Relaxed surfaces of Pd6Ge2Bi (P-62c)

Miller indices refer to the conventional cell with roughly a = 6.8 Å, c = 7.2 Å. A slab's termination, or an adsorbate's site, needn't be the most stable one. Unless it was free, the lattice is the bulk crystal's, which may come from another functional.

A (11-22) slab (6 Bi, 12 Ge and 36 Pd atoms), relaxed in RPBE with the first 18 atoms held:
54
Lattice="10.0023 0 0 0 12.3488 0 0 0 20.7106" pbc="T T F"
Ge 2.46 0 9.73
Ge 7.461 6.174 9.73
Pd 4.899 6.3 9.792
Pd 9.9 12.223 9.792
Pd 4.434 1.556 10.248
Pd 9.435 4.618 10.248
Pd 6.861 0 10.321
Pd 1.86 6.174 10.321
Pd 9.28 7.856 10.401
Pd 4.279 10.667 10.401
Pd 1.49 2.358 10.685
Pd 6.491 3.817 10.685
Pd 6.491 8.532 10.685
Pd 1.49 9.991 10.685
Bi 8.691 2.058 10.98
Bi 3.69 4.116 10.98
Ge 3.69 8.233 10.98
Ge 8.691 10.291 10.98
Ge 9.675 0.148 7.284
Ge 4.674 6.026 7.284
Pd 7.23 0.191 7.541
Pd 2.229 5.984 7.541
Pd 6.629 7.569 7.813
Pd 1.627 10.955 7.813
Pd 4.225 0.254 7.864
Pd 1.656 1.598 7.887
Pd 6.658 4.576 7.887
Pd 9.226 5.921 7.864
Bi 0.715 8.295 7.984
Bi 5.716 10.228 7.984
Pd 8.825 2.512 8.161
Pd 3.824 3.662 8.161
Ge 5.981 2.187 8.281
Ge 0.98 3.987 8.281
Pd 3.555 8.401 8.464
Pd 8.556 10.122 8.464
Pd 2.164 0.036 12.278
Pd 7.165 6.139 12.278
Ge 9.734 6.205 12.43
Ge 4.733 12.318 12.43
Pd 1.664 7.789 12.585
Pd 6.666 10.734 12.585
Pd 6.543 1.656 12.692
Pd 1.542 4.518 12.692
Pd 4.212 6.355 12.678
Pd 9.213 12.168 12.678
Pd 8.8 8.625 13.001
Pd 3.799 9.898 13.001
Pd 3.765 2.322 13.093
Pd 8.766 3.852 13.093
Ge 0.987 2.123 13.239
Ge 5.988 4.051 13.239
Bi 6.016 8.295 13.716
Bi 1.015 10.228 13.716

A (11-22) slab (6 Bi, 12 Ge and 36 Pd atoms), relaxed in RPBE with the first 28 atoms held:
54
Lattice="10.0023 0 0 0 12.3488 0 0 0 20.7106" pbc="T T F"
Ge 9.675 0.148 6.034
Ge 4.674 6.026 6.034
Pd 7.23 0.191 6.291
Pd 2.229 5.984 6.291
Pd 4.225 0.254 6.614
Pd 1.656 1.598 6.637
Pd 6.658 4.576 6.637
Pd 9.226 5.921 6.614
Pd 6.629 7.569 6.563
Pd 1.627 10.955 6.563
Bi 0.715 8.295 6.734
Bi 5.716 10.228 6.734
Pd 8.825 2.512 6.911
Pd 3.824 3.662 6.911
Ge 5.981 2.187 7.031
Ge 0.98 3.987 7.031
Pd 3.555 8.401 7.214
Pd 8.556 10.122 7.214
Ge 2.46 0 8.48
Ge 7.461 6.174 8.48
Pd 4.899 6.3 8.542
Pd 9.9 12.223 8.542
Pd 4.434 1.556 8.998
Pd 9.435 4.618 8.998
Pd 6.861 0 9.071
Pd 1.86 6.174 9.071
Pd 9.28 7.856 9.151
Pd 4.279 10.667 9.151
Pd 1.468 2.359 9.331
Pd 6.47 3.815 9.331
Pd 6.413 8.638 9.354
Pd 1.412 9.886 9.354
Bi 8.632 2.018 9.749
Bi 3.631 4.157 9.749
Ge 3.447 8.244 9.738
Ge 8.449 10.279 9.738
Pd 1.972 0.006 10.996
Pd 6.974 6.168 10.996
Ge 9.531 6.204 11.217
Ge 4.53 12.32 11.217
Pd 6.39 1.639 11.383
Pd 1.389 4.536 11.383
Pd 4.036 6.45 11.401
Pd 1.444 7.764 11.366
Pd 6.445 10.759 11.366
Pd 9.037 12.073 11.401
Pd 8.608 8.64 11.731
Pd 3.607 9.883 11.731
Pd 3.607 2.304 11.813
Pd 8.608 3.87 11.813
Ge 0.927 2.15 11.939
Ge 5.928 4.024 11.939
Bi 5.846 8.312 12.486
Bi 0.845 10.211 12.486

A (11-22) slab (6 Bi, 12 Ge and 36 Pd atoms), relaxed in RPBE with the first 32 atoms held:
54
Lattice="10.0023 0 0 0 12.3488 0 0 0 20.7106" pbc="T T F"
Bi 6.016 8.295 5.744
Bi 1.015 10.228 5.744
Ge 0.987 2.123 6.222
Ge 5.988 4.051 6.222
Pd 3.765 2.322 6.367
Pd 8.766 3.852 6.367
Pd 8.8 8.625 6.46
Pd 3.799 9.898 6.46
Pd 6.543 1.656 6.768
Pd 1.542 4.518 6.768
Pd 4.212 6.355 6.783
Pd 9.213 12.168 6.783
Pd 1.664 7.789 6.875
Pd 6.666 10.734 6.875
Ge 9.734 6.205 7.03
Ge 4.733 12.318 7.03
Pd 2.164 0.036 7.183
Pd 7.165 6.139 7.183
Bi 8.691 2.058 8.48
Bi 3.69 4.116 8.48
Ge 3.69 8.233 8.48
Ge 8.691 10.291 8.48
Pd 1.49 2.358 8.776
Pd 6.491 3.817 8.776
Pd 6.491 8.532 8.776
Pd 1.49 9.991 8.776
Pd 6.861 0 9.14
Pd 1.86 6.174 9.14
Pd 9.28 7.856 9.06
Pd 4.279 10.667 9.06
Pd 4.434 1.556 9.212
Pd 9.435 4.618 9.212
Pd 4.951 6.256 9.619
Pd 9.952 12.267 9.619
Ge 7.486 6.191 9.742
Ge 2.485 12.332 9.742
Pd 3.615 8.353 10.993
Pd 8.616 10.17 10.993
Ge 5.988 2.191 11.178
Ge 0.987 3.983 11.178
Pd 8.84 2.518 11.302
Pd 3.839 3.657 11.302
Bi 0.753 8.293 11.457
Bi 5.755 10.23 11.457
Pd 4.244 0.249 11.602
Pd 1.679 1.6 11.574
Pd 6.68 4.575 11.574
Pd 9.245 5.926 11.602
Pd 6.629 7.566 11.653
Pd 1.627 10.957 11.653
Pd 7.234 0.203 11.931
Pd 2.232 5.971 11.931
Ge 9.682 0.154 12.14
Ge 4.681 6.02 12.14

A (11-22) slab with H added as an adsorbate (6 Bi, 12 Ge, 1 H and 36 Pd atoms), relaxed in RPBE with the first 28 atoms held:
55
Lattice="10.0023 0 0 0 12.3488 0 0 0 20.7106" pbc="T T F"
Ge 9.675 0.148 6.034
Ge 4.674 6.026 6.034
Pd 7.23 0.191 6.291
Pd 2.229 5.984 6.291
Pd 4.225 0.254 6.614
Pd 1.656 1.598 6.637
Pd 6.658 4.576 6.637
Pd 9.226 5.921 6.614
Pd 6.629 7.569 6.563
Pd 1.627 10.955 6.563
Bi 0.715 8.295 6.734
Bi 5.716 10.228 6.734
Pd 8.825 2.512 6.911
Pd 3.824 3.662 6.911
Ge 5.981 2.187 7.031
Ge 0.98 3.987 7.031
Pd 3.555 8.401 7.214
Pd 8.556 10.122 7.214
Ge 2.46 0 8.48
Ge 7.461 6.174 8.48
Pd 4.899 6.3 8.542
Pd 9.9 12.223 8.542
Pd 4.434 1.556 8.998
Pd 9.435 4.618 8.998
Pd 6.861 0 9.071
Pd 1.86 6.174 9.071
Pd 9.28 7.856 9.151
Pd 4.279 10.667 9.151
Pd 1.473 2.352 9.327
Pd 6.451 3.775 9.327
Pd 1.402 9.886 9.347
Pd 6.428 8.668 9.403
Bi 8.62 2.035 9.695
Ge 3.433 8.248 9.727
Bi 3.632 4.162 9.757
Ge 8.505 10.306 9.769
Pd 6.975 6.116 10.991
Pd 1.94 12.343 10.992
Ge 9.535 6.182 11.212
Ge 4.497 12.299 11.194
Pd 1.386 4.503 11.377
Pd 4.026 6.464 11.381
Pd 1.445 7.751 11.37
Pd 6.461 1.515 11.484
Pd 6.514 10.832 11.451
Pd 9.069 12.219 11.514
Pd 8.619 8.611 11.731
Pd 3.63 9.876 11.73
Pd 3.641 2.283 11.796
Pd 8.623 3.828 11.822
Ge 0.888 2.115 11.928
Ge 5.957 3.94 11.936
H 7.361 -0.001 12.154
Bi 5.859 8.299 12.437
Bi 0.855 10.198 12.471

A (11-22) slab with H added as an adsorbate (6 Bi, 12 Ge, 1 H and 36 Pd atoms), relaxed in RPBE with the first 32 atoms held:
55
Lattice="10.0023 0 0 0 12.3488 0 0 0 20.7106" pbc="T T F"
Bi 6.016 8.295 5.744
Bi 1.015 10.228 5.744
Ge 0.987 2.123 6.222
Ge 5.988 4.051 6.222
Pd 3.765 2.322 6.367
Pd 8.766 3.852 6.367
Pd 8.8 8.625 6.46
Pd 3.799 9.898 6.46
Pd 6.543 1.656 6.768
Pd 1.542 4.518 6.768
Pd 4.212 6.355 6.783
Pd 9.213 12.168 6.783
Pd 1.664 7.789 6.875
Pd 6.666 10.734 6.875
Ge 9.734 6.205 7.03
Ge 4.733 12.318 7.03
Pd 2.164 0.036 7.183
Pd 7.165 6.139 7.183
Bi 8.691 2.058 8.48
Bi 3.69 4.116 8.48
Ge 3.69 8.233 8.48
Ge 8.691 10.291 8.48
Pd 1.49 2.358 8.776
Pd 6.491 3.817 8.776
Pd 6.491 8.532 8.776
Pd 1.49 9.991 8.776
Pd 6.861 0 9.14
Pd 1.86 6.174 9.14
Pd 9.28 7.856 9.06
Pd 4.279 10.667 9.06
Pd 4.434 1.556 9.212
Pd 9.435 4.618 9.212
Pd 4.935 6.237 9.643
Pd 9.957 12.264 9.635
Ge 7.477 6.21 9.736
Ge 2.483 12.332 9.75
Pd 3.61 8.342 10.995
Pd 8.603 10.13 10.989
Ge 6.123 2.166 11.095
Ge 0.915 3.973 11.208
Pd 8.842 2.43 11.292
Bi 0.782 8.275 11.446
Pd 3.912 3.485 11.464
Bi 5.7 10.217 11.495
Pd 1.641 1.603 11.634
Pd 6.722 4.566 11.553
Pd 9.248 5.954 11.593
Pd 4.228 0.342 11.66
Pd 6.616 7.557 11.664
Pd 1.679 10.934 11.661
Pd 7.223 0.136 11.946
Pd 2.271 5.902 11.891
Ge 9.671 0.051 12.151
Ge 4.711 5.956 12.161
H 3.328 1.859 12.274

A (11-22) slab with H added as an adsorbate (6 Bi, 12 Ge, 1 H and 36 Pd atoms), relaxed in RPBE with the first 32 atoms held:
55
Lattice="10.0023 0 0 0 12.3488 0 0 0 20.7106" pbc="T T F"
Bi 6.016 8.295 5.744
Bi 1.015 10.228 5.744
Ge 0.987 2.123 6.222
Ge 5.988 4.051 6.222
Pd 3.765 2.322 6.367
Pd 8.766 3.852 6.367
Pd 8.8 8.625 6.46
Pd 3.799 9.898 6.46
Pd 6.543 1.656 6.768
Pd 1.542 4.518 6.768
Pd 4.212 6.355 6.783
Pd 9.213 12.168 6.783
Pd 1.664 7.789 6.875
Pd 6.666 10.734 6.875
Ge 9.734 6.205 7.03
Ge 4.733 12.318 7.03
Pd 2.164 0.036 7.183
Pd 7.165 6.139 7.183
Bi 8.691 2.058 8.48
Bi 3.69 4.116 8.48
Ge 3.69 8.233 8.48
Ge 8.691 10.291 8.48
Pd 1.49 2.358 8.776
Pd 6.491 3.817 8.776
Pd 6.491 8.532 8.776
Pd 1.49 9.991 8.776
Pd 6.861 0 9.14
Pd 1.86 6.174 9.14
Pd 9.28 7.856 9.06
Pd 4.279 10.667 9.06
Pd 4.434 1.556 9.212
Pd 9.435 4.618 9.212
Pd 4.949 6.253 9.621
Pd 9.976 12.27 9.593
Ge 7.483 6.202 9.738
Ge 2.488 12.334 9.736
Pd 3.622 8.349 10.993
Pd 8.663 10.206 11.008
Ge 5.972 2.211 11.168
Ge 0.961 3.994 11.191
Pd 8.805 2.516 11.296
Pd 3.824 3.664 11.301
Bi 5.773 10.229 11.419
Bi 0.775 8.331 11.452
Pd 1.637 1.629 11.596
Pd 6.672 4.589 11.569
Pd 9.243 5.969 11.584
Pd 4.146 0.252 11.66
Pd 6.624 7.57 11.659
Pd 1.663 11.03 11.75
Pd 7.171 0.211 11.94
Pd 2.221 5.978 11.927
Ge 9.62 0.162 12.098
Ge 4.67 6.031 12.141
H 2.952 11.819 12.692
